Relaxed structures: F-43m AlSb(110) on P-3m1 CaMg2Sb2(10-11)

6 cells of AlSb(110) on 4 of CaMg2Sb2(10-11), with [1-10] along [2-1-1-3]; the film is strained by +1.9% and −3.2% in the plane and +1.0% along its normal. The learned potential PET-MAD placed the film on the substrate, for up to three pairs of terminations. DFT then relaxed up to 6 Å on each side of the interface, with the rest of the substrate held and the rest of the film rigid, and the same atoms of each slab alone.

The strained slab of F-43m AlSb(110) alone (66 Al and 66 Sb atoms), relaxed in r2SCAN+rVV10:
132
Lattice="2.3259 8.547 0 -16.2813 8.547 0 0 0 35.84" pbc="T T F"
Sb -2.169 3.188 6.647
Sb -7.984 4.613 6.648
Sb -1.006 7.462 6.647
Sb -6.821 8.886 6.648
Sb -12.636 10.311 6.647
Sb -11.473 14.584 6.647
Al -0.393 5.009 7.437
Al -6.208 6.433 7.438
Al -12.023 7.859 7.437
Al 0.77 9.283 7.437
Al -5.045 10.707 7.438
Al -10.86 12.132 7.438
Al -3.392 3.447 9.022
Al -9.207 4.872 9.022
Al -2.23 7.721 9.021
Al -8.044 9.145 9.022
Al -13.859 10.57 9.022
Al -12.696 14.844 9.021
Sb -4.269 5.966 9.155
Sb -10.084 7.391 9.155
Sb -15.899 8.815 9.154
Sb -3.106 10.24 9.154
Sb -8.921 11.664 9.155
Sb -14.736 13.089 9.155
Al -1.113 0.603 11.344
Sb -1.984 3.12 11.291
Sb -7.799 4.545 11.291
Al 0.05 4.877 11.344
Al -5.765 6.301 11.344
Sb -0.821 7.394 11.291
Al -11.58 7.726 11.344
Sb -6.636 8.818 11.291
Sb -12.451 10.243 11.291
Al -4.602 10.575 11.344
Al -10.417 11.999 11.344
Sb -11.288 14.516 11.291
Al -3.423 3.449 13.517
Al -9.238 4.873 13.517
Sb -4.285 5.963 13.517
Sb -10.1 7.387 13.517
Al -2.26 7.722 13.517
Sb -15.915 8.812 13.517
Al -8.075 9.146 13.517
Sb -3.122 10.236 13.517
Al -13.889 10.571 13.517
Sb -8.937 11.661 13.517
Sb -14.752 13.085 13.517
Al -12.726 14.845 13.517
Al -1.097 0.6 15.718
Sb -1.959 3.114 15.718
Sb -7.774 4.538 15.718
Al 0.066 4.873 15.718
Al -5.749 6.298 15.718
Sb -0.796 7.387 15.718
Al -11.563 7.722 15.718
Sb -6.611 8.812 15.718
Sb -12.426 10.236 15.718
Al -4.586 10.571 15.718
Al -10.401 11.995 15.718
Sb -11.263 14.509 15.718
Al -3.423 3.449 17.919
Al -9.238 4.873 17.919
Sb -4.285 5.963 17.919
Sb -10.1 7.387 17.919
Al -2.26 7.722 17.919
Sb -15.915 8.812 17.919
Al -8.075 9.146 17.919
Sb -3.122 10.236 17.919
Al -13.889 10.571 17.919
Sb -8.937 11.661 17.919
Sb -14.752 13.085 17.919
Al -12.726 14.845 17.919
Al -1.097 0.6 20.121
Sb -1.959 3.114 20.121
Sb -7.774 4.538 20.121
Al 0.066 4.873 20.121
Al -5.749 6.298 20.121
Sb -0.796 7.387 20.121
Al -11.563 7.722 20.121
Sb -6.611 8.812 20.121
Sb -12.426 10.236 20.121
Al -4.586 10.571 20.121
Al -10.401 11.995 20.121
Sb -11.263 14.509 20.121
Al -3.423 3.449 22.322
Al -9.238 4.873 22.322
Sb -4.285 5.963 22.322
Sb -10.1 7.387 22.322
Al -2.26 7.722 22.322
Sb -15.915 8.812 22.322
Al -8.075 9.146 22.322
Sb -3.122 10.236 22.322
Al -13.889 10.571 22.322
Sb -8.937 11.661 22.322
Sb -14.752 13.085 22.322
Al -12.726 14.845 22.322
Al -1.12 0.595 24.497
Sb -1.988 3.11 24.546
Sb -7.802 4.534 24.546
Al 0.043 4.868 24.497
Al -5.771 6.293 24.497
Sb -0.825 7.383 24.546
Al -11.586 7.717 24.497
Sb -6.639 8.808 24.546
Sb -12.454 10.232 24.546
Al -4.609 10.566 24.497
Al -10.423 11.991 24.497
Sb -11.291 14.506 24.546
Sb -4.272 5.949 26.675
Sb -10.087 7.374 26.675
Sb -15.902 8.798 26.675
Sb -3.109 10.223 26.675
Sb -8.924 11.647 26.675
Sb -14.739 13.072 26.675
Al -3.399 3.431 26.821
Al -9.214 4.856 26.821
Al -2.236 7.704 26.821
Al -8.051 9.129 26.821
Al -13.866 10.553 26.821
Al -12.703 14.827 26.821
Al -0.4 5.005 28.384
Al -6.215 6.43 28.384
Al -12.03 7.854 28.384
Al 0.763 9.279 28.384
Al -5.052 10.703 28.384
Al -10.867 12.128 28.384
Sb -2.161 3.181 29.177
Sb -7.976 4.606 29.177
Sb -0.998 7.455 29.177
Sb -6.813 8.879 29.177
Sb -12.628 10.304 29.177
Sb -11.465 14.577 29.177
